Relaxed surfaces of Ga2Se3 (Imm2)

Miller indices refer to the conventional cell with roughly a = 3.8 Å, b = 11.6 Å, c = 5.3 Å. A slab's termination, or an adsorbate's site, needn't be the most stable one. Unless it was free, the lattice is the bulk crystal's, which may come from another functional.

A (100) slab (12 Ga and 18 Se atoms), relaxed in r2SCAN+rVV10:
30
Lattice="5.5704 0 0 0 11.5697 0 0 0 23.5255" pbc="T T F"
Se 4.788 5.785 6.104
Se 4.172 2.004 6.818
Se 4.172 9.565 6.818
Ga 5.334 3.918 7.361
Ga 5.334 7.652 7.361
Se 1.372 0 8.787
Ga 2.843 1.816 8.769
Ga 2.843 9.753 8.769
Se 1.559 3.954 8.948
Se 1.559 7.616 8.948
Se 4.174 5.785 10.613
Se 4.319 1.832 10.771
Se 4.319 9.738 10.771
Ga 0.017 3.917 10.867
Ga 0.017 7.653 10.867
Ga 2.802 1.868 12.658
Ga 2.802 9.701 12.658
Se 1.534 3.953 12.755
Se 1.534 7.617 12.755
Se 1.389 0 12.913
Se 4.344 1.831 14.578
Se 4.344 9.739 14.578
Se 4.157 5.785 14.739
Ga 0.058 3.969 14.756
Ga 0.058 7.601 14.756
Ga 2.549 1.867 16.164
Ga 2.549 9.703 16.164
Se 1.387 3.78 16.708
Se 1.387 7.789 16.708
Se 2.003 0 17.422
